Relaxed point defects in Ga6Te5Se (P-1)

Each is one defect in a periodic cell, named by the atoms that it adds and removes. Nearby atoms may have rearranged, and its site needn't be the most stable one. Unless it was free, the lattice is the bulk crystal's, which may come from another functional.

Ga in place of one Se atom (Ga25Se3Te20, charge -2, atomic moments summing to 0.5 μB), loosely relaxed in r2SCAN+rVV10:
48
Lattice="7.1456 -7.8684 -0.0139 6.2578 0.6182 10.0472 -4.5198 -7.2183 10.0536" pbc="T T T"
Ga 5.144 -5.334 0.805
Te 6.126 -7.652 1.678
Te 1.712 -2.616 1.781
Ga 3.037 -4.881 1.912
Ga 5.055 -7.38 4.136
Ga 5.932 -3.437 4.142
Te 3.816 -5.049 4.466
Te -0.2 -6.176 5.534
Te 8.89 -6.198 5.487
Te 0.829 -2.223 5.534
Ga 6.744 -7.752 5.82
Ga -1.337 -3.784 5.793
Ga 9.628 -6.414 8.04
Ga 1.505 -2.38 8.103
Te 4.681 -11.34 8.183
Ga 0.298 -6.327 8.188
Te 5.65 -7.457 8.255
Te 2.551 -4.796 8.317
Te 6.534 -3.632 8.258
Se 3.454 -0.815 8.336
Se 1.464 -8.555 8.427
Ga 6.561 -9.769 9.215
Ga 7.579 -5.88 9.223
Ga -1.743 -5.765 9.494
Ga 10.422 -8.614 10.778
Ga 1.156 -8.574 10.917
Ga 2.03 -4.632 10.941
Te 2.451 -10.847 11.734
Te 3.163 -6.939 11.714
Se 7.389 -5.826 11.679
Te 4.133 -3.09 11.672
Te 6.221 -9.558 11.813
Ga 5.11 -13.61 11.917
Ga 8.384 -8.07 11.96
Ga 7.051 -12.138 12.141
Ga -0.894 -7.902 12.139
Ga 10.37 -10.656 14.149
Ga 2.219 -6.734 14.185
Te 9.162 -8.293 14.511
Te 8.254 -12.212 14.581
Te 0.154 -8.363 14.616
Te 5.214 -9.442 15.588
Ga 3.912 -7.115 15.846
Ga 3.118 -11.071 15.863
Ga 5.918 -9.579 18.156
Te 7.192 -11.957 18.29
Te 2.806 -6.889 18.273
Ga 3.816 -9.128 19.277

Te in place of one Ga atom (Ga23Se4Te21, charge +1), relaxed in r2SCAN+rVV10:
48
Lattice="7.1456 -7.8684 -0.0139 6.2578 0.6182 10.0472 -4.5198 -7.2183 10.0536" pbc="T T T"
Ga 5.04 -5.335 0.813
Te 6.034 -7.619 1.745
Te 1.745 -2.471 1.772
Ga 2.957 -4.85 1.941
Ga 5.892 -3.423 4.145
Ga 4.967 -7.281 4.18
Te 3.728 -4.966 4.488
Te 2.657 -8.575 4.688
Te 8.794 -6.221 5.487
Te -0.284 -6.131 5.474
Te 0.645 -2.197 5.533
Ga 6.608 -7.7 5.894
Ga -1.391 -3.799 6.017
Ga 0.534 -6.375 8.04
Ga 9.538 -6.417 8.051
Ga 1.457 -2.378 8.103
Te 2.65 -4.765 8.235
Se 1.568 -8.615 8.343
Te 6.517 -3.586 8.262
Te 4.623 -11.41 8.37
Se 10.519 -8.677 8.367
Te 5.56 -7.467 8.35
Ga 7.51 -5.859 9.241
Ga 6.542 -9.755 9.261
Ga -1.496 -5.872 9.255
Ga 1.383 -8.617 10.804
Ga 10.456 -8.72 10.852
Ga 2.432 -4.68 10.874
Te 4.554 -3.169 11.466
Te 2.413 -10.897 11.728
Se 7.359 -5.872 11.694
Se -1.615 -5.809 11.704
Te 3.3 -7.011 11.777
Te 6.226 -9.721 11.881
Ga 7.455 -12.104 12.002
Ga -0.649 -8.082 12
Ga 8.388 -8.117 12.069
Te 10.099 -10.58 14.103
Ga 2.234 -6.831 14.227
Te 0.07 -8.325 14.555
Te 7.959 -12.444 14.656
Te 5.209 -9.441 15.585
Ga 3.088 -11.054 15.87
Ga 3.9 -7.148 15.936
Ga 5.939 -9.612 18.135
Te 7.132 -12.002 18.311
Te 2.838 -6.862 18.377
Ga 3.849 -9.151 19.268

Te in place of one Ga atom (Ga23Se4Te21, charge +3), relaxed in r2SCAN+rVV10:
48
Lattice="7.1456 -7.8684 -0.0139 6.2578 0.6182 10.0472 -4.5198 -7.2183 10.0536" pbc="T T T"
Ga 5.059 -5.302 0.79
Te 6.117 -7.606 1.641
Te 1.727 -2.505 1.805
Ga 2.962 -4.872 1.924
Ga 5.155 -7.263 4.089
Ga 5.789 -3.442 4.185
Te 3.671 -5.097 4.481
Te -0.251 -6.24 5.489
Te 8.853 -6.118 5.5
Te 0.761 -2.182 5.503
Ga 6.717 -7.689 5.875
Ga -1.066 -3.884 6.204
Ga 0.519 -6.445 8.084
Ga 9.578 -6.35 8.061
Ga 1.521 -2.348 8.109
Te 2.631 -4.784 8.233
Te 4.682 -11.406 8.345
Te 5.585 -7.443 8.277
Se 3.43 -0.767 8.32
Se 1.571 -8.651 8.367
Te 6.451 -3.594 8.392
Ga 6.574 -9.696 9.213
Ga -1.525 -5.909 9.278
Ga 7.524 -5.862 9.259
Ga 10.448 -8.561 10.746
Ga 1.347 -8.614 10.826
Ga 2.295 -4.779 10.834
Te 4.277 -3.088 11.555
Se 5.445 -13.669 11.711
Se 7.329 -5.869 11.718
Te 2.384 -10.867 11.794
Te 6.235 -9.674 11.842
Te 3.282 -7.013 11.801
Ga 7.337 -12.09 11.934
Ga 8.37 -8.083 11.933
Ga -0.694 -8.075 12.022
Te 10.286 -10.743 14.212
Ga 2.171 -6.839 14.242
Te 7.936 -12.35 14.556
Te -0.003 -8.33 14.59
Te 9.199 -8.204 14.56
Te 5.08 -9.414 15.609
Ga 2.98 -11.033 15.921
Ga 3.814 -7.117 15.985
Ga 5.891 -9.59 18.15
Te 7.157 -11.934 18.287
Te 2.775 -6.847 18.418
Ga 3.812 -9.134 19.305

Te in place of one Ga atom (Ga23Se4Te21, charge -1), loosely relaxed in r2SCAN+rVV10:
48
Lattice="7.1456 -7.8684 -0.0139 6.2578 0.6182 10.0472 -4.5198 -7.2183 10.0536" pbc="T T T"
Ga 5.036 -5.324 0.807
Te 6 -7.593 1.781
Te 1.751 -2.469 1.766
Ga 2.983 -4.851 1.986
Ga 5.882 -3.447 4.123
Ga 4.841 -7.548 4.238
Te 3.785 -5.029 4.506
Te 8.773 -6.225 5.452
Te -0.231 -6.1 5.452
Te 0.879 -2.151 5.611
Ga 6.613 -7.747 5.873
Ga -1.236 -3.709 5.909
Ga 0.562 -6.355 8.003
Ga 9.543 -6.396 8.005
Ga 1.546 -2.339 8.149
Te 6.554 -3.588 8.23
Te 4.713 -11.393 8.274
Te 2.677 -4.755 8.275
Se 1.586 -8.6 8.359
Se 10.571 -8.617 8.418
Te 5.571 -7.472 8.362
Ga 7.524 -5.869 9.224
Ga -1.45 -5.842 9.229
Ga 6.59 -9.755 9.252
Ga 1.387 -8.589 10.826
Ga 10.48 -8.731 10.906
Ga 2.407 -4.631 10.925
Te 4.613 -3.217 11.353
Te 2.422 -10.886 11.699
Se 7.404 -5.882 11.674
Se -1.556 -5.788 11.665
Te 6.199 -9.693 11.839
Te 3.243 -6.961 11.857
Ga -0.643 -8.066 12.023
Ga 7.487 -12.029 12.133
Ga 8.389 -8.159 12.157
Te 10.703 -10.095 13.937
Ga 2.084 -6.606 14.291
Te 0.104 -8.358 14.562
Te 7.792 -12.335 14.679
Te 8.692 -8.003 14.812
Te 5.172 -9.391 15.551
Ga 3.098 -11.054 15.824
Ga 3.865 -7.057 15.871
Ga 5.944 -9.579 18.096
Te 7.133 -11.974 18.299
Te 2.871 -6.83 18.383
Ga 3.862 -9.132 19.256

Te in place of one Ga atom (Ga23Se4Te21, charge -3), relaxed in r2SCAN+rVV10:
48
Lattice="7.1456 -7.8684 -0.0139 6.2578 0.6182 10.0472 -4.5198 -7.2183 10.0536" pbc="T T T"
Ga 5.071 -5.554 0.808
Te 1.803 -2.52 1.737
Ga 2.972 -4.951 1.903
Te 6.335 -7.523 1.956
Ga 5.847 -3.4 4.12
Ga 4.982 -7.328 4.178
Te 3.711 -4.997 4.475
Te 2.829 -8.89 4.783
Te 8.688 -6.112 5.299
Te 0.53 -2.221 5.464
Te -0.213 -6.091 5.585
Ga 6.6 -7.695 5.909
Ga -1.552 -3.79 6.005
Se 3.499 -0.816 7.617
Ga 9.653 -6.462 7.73
Ga 1.582 -2.258 7.96
Ga 0.62 -6.303 8.108
Se 1.602 -8.587 8.32
Te 2.744 -4.673 8.295
Te 6.611 -3.685 8.314
Te 5.713 -7.478 8.409
Te 4.661 -11.413 8.469
Ga 6.698 -9.788 9.274
Ga -1.455 -5.842 9.277
Ga 8.03 -6.583 9.523
Te 9.566 -8.575 10.61
Ga 1.416 -8.587 10.766
Ga 2.467 -4.408 10.937
Te 2.305 -10.898 11.692
Te 3.244 -6.914 11.712
Se -1.612 -5.787 11.714
Se 7.222 -5.784 11.755
Te 5.962 -9.742 11.872
Ga -0.636 -8.068 11.901
Ga 7.412 -12.01 11.962
Te 4.438 -3.284 12.217
Ga 7.976 -8.056 12.466
Ga 2.242 -6.677 14.176
Ga 10.2 -10.681 14.335
Te 0.12 -8.267 14.418
Te 8.056 -12.249 14.546
Te 5.156 -9.416 15.587
Ga 2.986 -10.993 15.909
Ga 3.923 -7.065 15.897
Ga 5.966 -9.601 18.142
Te 7.184 -11.993 18.27
Te 2.887 -6.848 18.376
Ga 3.834 -9.196 19.219

Te in place of one Ga atom (Ga23Se4Te21, charge -5), loosely relaxed in r2SCAN+rVV10:
48
Lattice="7.1456 -7.8684 -0.0139 6.2578 0.6182 10.0472 -4.5198 -7.2183 10.0536" pbc="T T T"
Ga 5.051 -5.439 0.795
Te 1.675 -2.531 1.726
Te 6.205 -7.528 1.849
Ga 2.945 -4.922 1.886
Ga 5.007 -7.321 4.159
Ga 5.844 -3.413 4.155
Te 3.693 -5.009 4.46
Te 0.477 -2.257 5.283
Te 8.747 -6.19 5.35
Te -0.266 -6.096 5.639
Ga 6.612 -7.765 5.901
Ga -1.565 -3.778 6.063
Se 4.156 -0.658 7.68
Ga 9.891 -6.581 7.752
Ga 1.876 -1.919 7.774
Ga 0.657 -6.129 8.17
Se 1.584 -8.486 8.326
Te 2.841 -4.616 8.286
Te 6.706 -3.846 8.346
Te 4.495 -11.438 8.434
Te 5.814 -7.719 8.419
Ga 6.973 -10.187 9.308
Ga -1.472 -5.776 9.29
Ga 8.1 -6.8 9.389
Te 9.54 -8.874 10.626
Ga 1.379 -8.538 10.77
Ga 2.291 -3.895 10.816
Se 5.505 -13.65 11.722
Te 2.295 -10.867 11.713
Te 3.042 -6.76 11.709
Se 7.349 -5.926 11.653
Ga -0.721 -8.109 11.853
Ga 7.286 -11.882 12.011
Te 5.745 -9.665 12.073
Te 4.465 -3.507 12.286
Ga 7.886 -8.221 12.446
Ga 2.134 -6.662 14.178
Ga 10.216 -10.75 14.363
Te 0.033 -8.311 14.379
Te 8.004 -12.225 14.628
Te 9.128 -8.304 14.761
Te 5.106 -9.368 15.646
Ga 3.025 -11.061 15.925
Ga 3.82 -7.033 15.919
Ga 5.93 -9.47 18.184
Te 7.153 -11.858 18.287
Te 2.855 -6.795 18.419
Ga 3.769 -9.173 19.224

Te in place of one Ga atom (Ga23Se4Te21, charge +2, atomic moments summing to 0.6 μB), relaxed in r2SCAN+rVV10:
48
Lattice="7.1456 -7.8684 -0.0139 6.2578 0.6182 10.0472 -4.5198 -7.2183 10.0536" pbc="T T T"
Ga 5.051 -5.309 0.798
Te 6.098 -7.602 1.664
Te 1.732 -2.494 1.796
Ga 2.958 -4.866 1.934
Ga 5.106 -7.286 4.113
Ga 5.83 -3.437 4.171
Te 3.701 -5.063 4.483
Te -0.283 -6.195 5.495
Te 8.841 -6.162 5.491
Te 0.716 -2.203 5.517
Ga 6.692 -7.703 5.879
Ga -1.243 -3.837 6.109
Ga 0.519 -6.408 8.073
Ga 9.569 -6.377 8.052
Ga 1.507 -2.372 8.096
Te 2.643 -4.788 8.239
Te 5.588 -7.464 8.304
Te 6.48 -3.594 8.329
Se 3.415 -0.782 8.318
Te 4.664 -11.4 8.377
Se 1.566 -8.627 8.362
Ga 6.582 -9.732 9.236
Ga 7.523 -5.865 9.246
Ga -1.512 -5.884 9.282
Ga 1.358 -8.602 10.822
Ga 10.469 -8.623 10.759
Ga 2.347 -4.713 10.856
Te 4.433 -3.113 11.443
Se 7.348 -5.878 11.703
Se -1.668 -5.802 11.727
Te 2.391 -10.87 11.768
Te 3.27 -6.994 11.815
Te 6.233 -9.681 11.857
Ga 7.382 -12.091 11.985
Ga -0.682 -8.077 12.02
Ga 8.394 -8.105 11.961
Te 10.204 -10.706 14.184
Ga 2.162 -6.824 14.256
Te 7.888 -12.399 14.635
Te 0.011 -8.344 14.583
Te 9.113 -8.133 14.614
Te 5.124 -9.41 15.603
Ga 3.032 -11.045 15.897
Ga 3.825 -7.123 15.976
Ga 5.906 -9.585 18.146
Te 7.143 -11.947 18.299
Te 2.797 -6.847 18.423
Ga 3.821 -9.141 19.293

Te in place of one Ga atom (Ga23Se4Te21, charge -2, atomic moments summing to 0.6 μB), relaxed in r2SCAN+rVV10:
48
Lattice="7.1456 -7.8684 -0.0139 6.2578 0.6182 10.0472 -4.5198 -7.2183 10.0536" pbc="T T T"
Ga 5.03 -5.34 0.815
Te 5.996 -7.614 1.777
Te 1.76 -2.477 1.758
Ga 2.983 -4.867 2.003
Ga 5.884 -3.474 4.121
Ga 4.804 -7.785 4.252
Te 3.829 -5.091 4.496
Te 8.795 -6.229 5.412
Te -0.244 -6.052 5.471
Te 0.891 -2.161 5.633
Ga 6.618 -7.75 5.862
Ga -1.251 -3.687 6.006
Ga 0.565 -6.356 7.995
Ga 9.532 -6.39 7.973
Te 6.557 -3.566 8.17
Ga 1.555 -2.329 8.158
Te 2.667 -4.762 8.265
Te 4.706 -11.393 8.376
Se 1.595 -8.607 8.355
Se 10.559 -8.592 8.423
Te 5.576 -7.474 8.366
Ga 7.516 -5.839 9.189
Ga 6.601 -9.751 9.275
Ga -1.435 -5.845 9.252
Ga 1.402 -8.589 10.819
Ga 10.451 -8.743 10.92
Ga 2.438 -4.608 10.915
Te 4.601 -3.169 11.218
Se 7.381 -5.854 11.628
Te 2.418 -10.893 11.689
Se -1.54 -5.803 11.687
Te 6.196 -9.708 11.85
Te 3.257 -6.957 11.851
Ga -0.63 -8.081 12.022
Ga 7.511 -12.036 12.125
Ga 8.365 -8.134 12.152
Te 10.698 -10.059 14.155
Ga 2.099 -6.627 14.289
Te 0.113 -8.371 14.556
Te 7.824 -12.34 14.678
Te 8.47 -7.809 14.75
Te 5.207 -9.381 15.533
Ga 3.133 -11.042 15.791
Ga 3.892 -7.05 15.865
Ga 5.954 -9.585 18.083
Te 7.133 -11.979 18.299
Te 2.888 -6.831 18.374
Ga 3.867 -9.142 19.243

Te in place of one Ga atom (Ga23Se4Te21, charge -4, atomic moments summing to 0.6 μB), relaxed in r2SCAN+rVV10:
48
Lattice="7.1456 -7.8684 -0.0139 6.2578 0.6182 10.0472 -4.5198 -7.2183 10.0536" pbc="T T T"
Ga 5.073 -5.458 0.803
Te 1.702 -2.529 1.73
Te 6.25 -7.528 1.873
Ga 2.964 -4.919 1.898
Ga 5.855 -3.396 4.137
Ga 5.017 -7.312 4.16
Te 3.715 -4.997 4.468
Te 2.893 -8.912 4.748
Te 8.743 -6.144 5.339
Te 0.531 -2.239 5.36
Te -0.23 -6.109 5.626
Ga 6.634 -7.722 5.894
Ga -1.537 -3.8 6.039
Se 3.781 -0.786 7.647
Ga 9.792 -6.522 7.755
Ga 1.721 -2.189 7.82
Ga 0.621 -6.239 8.164
Se 1.605 -8.537 8.327
Te 2.786 -4.67 8.303
Te 6.661 -3.802 8.339
Te 5.785 -7.605 8.402
Te 4.6 -11.427 8.451
Ga 6.829 -9.978 9.311
Ga -1.493 -5.832 9.296
Ga 8.07 -6.693 9.46
Te 9.568 -8.813 10.625
Ga 1.404 -8.54 10.777
Ga 2.329 -3.894 10.846
Te 2.316 -10.867 11.704
Te 3.09 -6.757 11.686
Se 7.331 -5.895 11.71
Se -1.639 -5.794 11.736
Ga -0.697 -8.113 11.863
Ga 7.311 -11.928 12.002
Te 5.82 -9.664 11.991
Te 4.489 -3.458 12.289
Ga 7.947 -8.185 12.466
Ga 2.185 -6.654 14.147
Ga 10.226 -10.73 14.363
Te 0.08 -8.284 14.387
Te 8.026 -12.222 14.596
Te 5.116 -9.385 15.609
Ga 3.003 -11.028 15.922
Ga 3.852 -7.041 15.891
Ga 5.947 -9.52 18.155
Te 7.178 -11.92 18.282
Te 2.839 -6.832 18.384
Ga 3.787 -9.191 19.217

Te in place of one Se atom (Ga24Se3Te21, charge -2), relaxed in r2SCAN+rVV10:
48
Lattice="7.1456 -7.8684 -0.0139 6.2578 0.6182 10.0472 -4.5198 -7.2183 10.0536" pbc="T T T"
Ga 5.078 -5.291 0.795
Te 6.117 -7.587 1.698
Te 1.735 -2.531 1.837
Ga 2.941 -4.946 1.903
Ga 4.998 -7.367 4.137
Ga 5.866 -3.391 4.152
Te 3.76 -5.025 4.452
Te -0.193 -6.172 5.627
Te 8.765 -6.2 5.602
Te 0.736 -2.22 5.606
Ga 6.625 -7.765 5.877
Ga -1.4 -3.809 5.866
Ga 9.532 -6.443 8.146
Ga 0.501 -6.312 8.233
Te 2.699 -4.788 8.173
Ga 1.486 -2.416 8.175
Te 4.612 -11.426 8.282
Te 5.549 -7.54 8.33
Te 6.492 -3.639 8.34
Se 3.402 -0.837 8.317
Se 1.524 -8.59 8.361
Ga 6.522 -9.851 9.3
Ga -1.65 -5.875 9.324
Ga 7.459 -5.942 9.312
Ga 10.438 -8.59 10.797
Ga 1.388 -8.337 10.826
Ga 2.437 -4.374 10.844
Te 2.346 -10.732 11.721
Te 3.397 -6.812 11.716
Ga 7.321 -12.203 11.789
Se 7.295 -5.918 11.759
Te 4.524 -2.918 11.795
Te 4.971 -13.641 11.907
Te 6.076 -9.725 11.885
Ga 8.3 -8.26 11.917
Ga -0.719 -8.042 12.015
Ga 10.393 -10.655 14.138
Ga 2.307 -6.669 14.145
Te 8.238 -12.208 14.396
Te 9.133 -8.323 14.489
Te 0.172 -8.246 14.556
Te 5.157 -9.453 15.638
Ga 3.029 -11.055 15.914
Ga 3.915 -7.102 15.889
Ga 5.905 -9.583 18.199
Te 7.116 -11.986 18.263
Te 2.749 -6.914 18.313
Ga 3.798 -9.144 19.323

Te in place of one Se atom (Ga24Se3Te21, charge -4), relaxed in r2SCAN+rVV10:
48
Lattice="7.1456 -7.8684 -0.0139 6.2578 0.6182 10.0472 -4.5198 -7.2183 10.0536" pbc="T T T"
Ga 5.041 -5.25 0.839
Te 6.033 -7.561 1.724
Te 1.767 -2.536 1.746
Ga 2.874 -4.99 1.93
Ga 4.87 -7.296 4.182
Ga 5.81 -3.768 4.202
Te 3.34 -5.119 4.493
Te 0.709 -2.062 5.549
Te -0.138 -6.105 5.564
Te 8.841 -6.015 5.6
Ga 6.654 -7.508 5.821
Ga -1.362 -3.749 5.842
Ga 9.534 -6.385 8.109
Ga 1.465 -2.366 8.107
Ga 0.502 -6.283 8.176
Te 2.678 -4.731 8.185
Te 4.628 -11.428 8.255
Te 5.57 -7.518 8.311
Se 10.521 -8.67 8.37
Se 1.553 -8.517 8.413
Te 6.433 -3.655 8.481
Ga 6.52 -9.834 9.271
Ga -1.646 -5.887 9.3
Ga 7.468 -5.924 9.3
Ga 10.414 -8.642 10.868
Ga 1.374 -8.34 10.861
Ga 2.389 -4.225 10.879
Te 2.349 -10.709 11.636
Te 3.342 -6.77 11.688
Se 7.285 -6.032 11.728
Ga 7.28 -12.348 11.822
Te 4.855 -13.733 11.864
Te 6.062 -9.793 11.854
Te 4.58 -2.904 11.879
Ga 8.286 -8.353 12.001
Ga -0.715 -8.059 12.073
Ga 10.35 -10.697 14.179
Ga 2.308 -6.855 14.164
Te 8.264 -12.338 14.456
Te 0.156 -8.393 14.564
Te 9.077 -8.373 14.578
Te 5.649 -9.349 15.548
Ga 4.065 -7.202 15.8
Ga 3.113 -10.659 15.922
Ga 5.989 -9.583 18.131
Te 2.84 -6.977 18.223
Te 7.162 -12.01 18.333
Ga 3.847 -9.22 19.242

Se in place of one Ga atom (Ga23Se5Te20, charge +1), relaxed in r2SCAN+rVV10:
48
Lattice="7.1456 -7.8684 -0.0139 6.2578 0.6182 10.0472 -4.5198 -7.2183 10.0536" pbc="T T T"
Ga 5.033 -5.332 0.807
Te 6.036 -7.621 1.714
Te 1.748 -2.476 1.78
Ga 2.953 -4.861 1.948
Ga 4.988 -7.314 4.157
Ga 5.856 -3.416 4.165
Te 3.716 -5.008 4.494
Te 8.798 -6.198 5.499
Te -0.283 -6.13 5.468
Te 0.637 -2.213 5.512
Ga 6.629 -7.706 5.876
Ga -1.438 -3.796 5.949
Ga 0.536 -6.364 8.038
Ga 9.541 -6.414 8.063
Ga 1.447 -2.39 8.09
Te 2.663 -4.76 8.248
Te 4.595 -11.398 8.324
Se 1.566 -8.61 8.335
Te 5.564 -7.466 8.328
Te 6.51 -3.592 8.318
Se 10.512 -8.685 8.368
Ga 6.526 -9.764 9.23
Ga -1.495 -5.842 9.246
Ga 7.511 -5.876 9.261
Ga 1.377 -8.599 10.797
Ga 10.438 -8.709 10.851
Ga 2.428 -4.683 10.887
Te 4.49 -3.143 11.611
Te 2.383 -10.881 11.743
Se 7.346 -5.877 11.717
Se -1.612 -5.791 11.704
Te 3.312 -7.014 11.766
Te 6.224 -9.722 11.854
Ga 7.461 -12.089 11.999
Ga -0.653 -8.069 12
Ga 8.382 -8.124 12.054
Se 10.148 -10.612 14.143
Ga 2.252 -6.813 14.22
Te 8.073 -12.371 14.634
Te 0.067 -8.292 14.559
Te 8.999 -8.088 14.693
Te 5.185 -9.449 15.587
Ga 3.052 -11.048 15.898
Ga 3.904 -7.147 15.937
Ga 5.937 -9.61 18.131
Te 7.136 -11.997 18.306
Te 2.853 -6.86 18.384
Ga 3.857 -9.151 19.28

Se in place of one Ga atom (Ga23Se5Te20, charge +3), relaxed in r2SCAN+rVV10:
48
Lattice="7.1456 -7.8684 -0.0139 6.2578 0.6182 10.0472 -4.5198 -7.2183 10.0536" pbc="T T T"
Ga 5.053 -5.301 0.798
Te 6.111 -7.595 1.651
Te 1.748 -2.49 1.788
Ga 2.965 -4.864 1.945
Ga 5.131 -7.287 4.097
Ga 5.795 -3.445 4.176
Te 3.676 -5.105 4.505
Te -0.312 -6.179 5.46
Te 8.86 -6.142 5.488
Te 0.669 -2.222 5.48
Ga 6.72 -7.691 5.865
Ga -1.324 -3.832 6.043
Ga 0.484 -6.398 8.036
Ga 9.575 -6.361 8.058
Ga 1.465 -2.37 8.061
Te 4.596 -11.391 8.322
Se 10.512 -8.663 8.328
Se 1.556 -8.606 8.333
Te 5.603 -7.434 8.281
Te 2.605 -4.771 8.29
Te 6.481 -3.593 8.379
Ga 6.51 -9.734 9.177
Ga -1.541 -5.855 9.256
Ga 7.537 -5.861 9.27
Ga 1.365 -8.593 10.798
Ga 10.49 -8.627 10.779
Ga 2.42 -4.735 10.91
Te 4.369 -3.073 11.632
Se 5.506 -13.641 11.698
Se 7.36 -5.891 11.729
Te 2.382 -10.856 11.781
Te 6.301 -9.699 11.812
Te 3.303 -7.033 11.817
Ga 7.413 -12.099 12.017
Ga -0.669 -8.06 12.006
Ga 8.419 -8.101 11.992
Se 10.197 -10.699 14.217
Ga 2.164 -6.826 14.259
Te 7.973 -12.33 14.627
Te -0.007 -8.332 14.583
Te 9.228 -8.289 14.614
Te 5.092 -9.422 15.585
Ga 2.996 -11.05 15.91
Ga 3.826 -7.126 15.981
Ga 5.924 -9.604 18.123
Te 7.169 -11.963 18.297
Te 2.792 -6.858 18.42
Ga 3.849 -9.139 19.29

Se in place of one Ga atom (Ga23Se5Te20, charge -1), loosely relaxed in r2SCAN+rVV10:
48
Lattice="7.1456 -7.8684 -0.0139 6.2578 0.6182 10.0472 -4.5198 -7.2183 10.0536" pbc="T T T"
Ga 5.032 -5.333 0.817
Te 5.992 -7.612 1.787
Te 1.755 -2.469 1.778
Ga 2.975 -4.861 1.991
Ga 5.86 -3.429 4.141
Ga 4.856 -7.506 4.243
Te 3.763 -5.023 4.519
Te -0.23 -6.102 5.427
Te 8.77 -6.203 5.487
Te 0.882 -2.149 5.589
Ga -1.267 -3.683 5.785
Ga 6.628 -7.744 5.869
Ga 9.542 -6.4 8.038
Ga 0.566 -6.334 7.986
Ga 1.534 -2.348 8.135
Te 4.699 -11.384 8.188
Se 1.575 -8.59 8.348
Te 5.573 -7.467 8.349
Te 2.693 -4.744 8.295
Te 6.541 -3.593 8.275
Se 10.566 -8.632 8.427
Ga 6.569 -9.766 9.22
Ga -1.459 -5.82 9.193
Ga 7.52 -5.88 9.254
Ga 1.382 -8.582 10.818
Ga 10.462 -8.746 10.913
Ga 2.396 -4.637 10.947
Te 4.569 -3.204 11.481
Se -1.574 -5.78 11.637
Te 2.404 -10.881 11.716
Se 7.406 -5.91 11.707
Te 6.184 -9.705 11.815
Te 3.252 -6.972 11.845
Ga -0.647 -8.052 12.015
Ga 7.469 -12.037 12.13
Ga 8.391 -8.198 12.159
Se 10.796 -10.09 13.947
Ga 2.098 -6.595 14.278
Te 0.099 -8.332 14.56
Te 7.868 -12.292 14.663
Te 8.822 -8.124 14.797
Te 5.16 -9.395 15.559
Ga 3.072 -11.044 15.852
Ga 3.87 -7.056 15.862
Ga 5.938 -9.578 18.102
Te 7.131 -11.975 18.308
Te 2.872 -6.834 18.375
Ga 3.861 -9.13 19.268

Se in place of one Ga atom (Ga23Se5Te20, charge -3), loosely relaxed in r2SCAN+rVV10:
48
Lattice="7.1456 -7.8684 -0.0139 6.2578 0.6182 10.0472 -4.5198 -7.2183 10.0536" pbc="T T T"
Ga 5.037 -5.33 0.746
Te 5.9 -7.694 1.613
Te 1.73 -2.58 1.745
Ga 2.97 -4.891 1.872
Ga 4.977 -7.407 4.106
Ga 5.841 -3.406 4.148
Te 3.752 -5.057 4.408
Te -0.233 -6.184 5.529
Te 8.829 -6.169 5.468
Te 0.741 -2.218 5.493
Ga 6.667 -7.708 5.811
Ga -1.396 -3.801 5.876
Ga 9.584 -6.385 8.035
Te 2.774 -4.794 8.034
Ga 1.498 -2.375 8.027
Ga 0.523 -6.364 8.085
Te 5.69 -7.539 8.226
Te 4.773 -11.435 8.349
Te 6.525 -3.608 8.276
Se 1.541 -8.622 8.397
Se 3.41 -0.794 8.355
Ga 7.509 -5.916 9.199
Ga 6.768 -10.1 9.552
Ga -1.137 -5.568 9.694
Ga 2.574 -4.69 10.633
Ga 10.213 -8.699 10.798
Ga 1.215 -8.515 10.848
Se 0.414 -4.073 11.165
Se 4.892 -13.958 11.749
Te 2.333 -10.823 11.718
Se 7.369 -5.84 11.658
Te 5.786 -9.137 11.778
Te 3.119 -6.918 11.837
Te 4.278 -3.034 11.77
Ga 8.153 -8.197 12.002
Ga -0.854 -8 12.041
Ga 10.261 -10.736 14.252
Ga 2.102 -6.614 14.304
Te 9.093 -8.331 14.522
Te 0.029 -8.31 14.571
Te 8.167 -12.184 14.702
Te 5.186 -9.45 15.561
Ga 3.064 -11.043 15.861
Ga 3.842 -7.146 15.904
Ga 5.925 -9.635 18.122
Te 7.211 -11.995 18.266
Te 2.964 -6.838 18.358
Ga 3.836 -9.119 19.237

Se in place of one Ga atom (Ga23Se5Te20, charge -5), loosely relaxed in r2SCAN+rVV10:
48
Lattice="7.1456 -7.8684 -0.0139 6.2578 0.6182 10.0472 -4.5198 -7.2183 10.0536" pbc="T T T"
Ga 5.029 -5.434 0.79
Te 1.697 -2.481 1.736
Te 6.087 -7.586 1.78
Ga 2.929 -4.899 1.879
Ga 5.011 -7.331 4.139
Ga 5.847 -3.412 4.165
Te 3.698 -5.009 4.454
Te 0.535 -2.254 5.317
Te 8.759 -6.19 5.4
Te -0.263 -6.087 5.604
Ga 6.616 -7.773 5.899
Ga -1.544 -3.753 6.024
Ga 9.892 -6.615 7.816
Ga 1.925 -1.908 7.843
Se 4.169 -0.693 7.767
Ga 0.645 -6.117 8.144
Se 1.574 -8.48 8.329
Te 2.854 -4.636 8.288
Te 4.481 -11.428 8.379
Te 5.826 -7.728 8.423
Te 6.691 -3.813 8.355
Ga 7.022 -10.198 9.314
Ga -1.48 -5.741 9.265
Ga 8.144 -6.939 9.463
Se 9.282 -8.871 10.662
Ga 1.363 -8.537 10.765
Ga 2.355 -4.198 10.872
Se 7.335 -5.91 11.637
Se 5.514 -13.622 11.706
Te 2.286 -10.862 11.713
Te 3.105 -6.807 11.722
Ga -0.707 -8.065 11.886
Ga 7.3 -11.852 11.951
Te 5.741 -9.68 12.102
Te 4.449 -3.313 12.16
Ga 7.874 -8.199 12.419
Ga 2.148 -6.653 14.199
Ga 10.249 -10.714 14.307
Te 0.046 -8.29 14.407
Te 8.042 -12.208 14.577
Te 9.11 -8.297 14.727
Te 5.11 -9.367 15.66
Ga 3.025 -11.061 15.945
Ga 3.838 -7.03 15.924
Ga 5.919 -9.475 18.199
Te 7.143 -11.864 18.286
Te 2.855 -6.778 18.407
Ga 3.754 -9.153 19.228
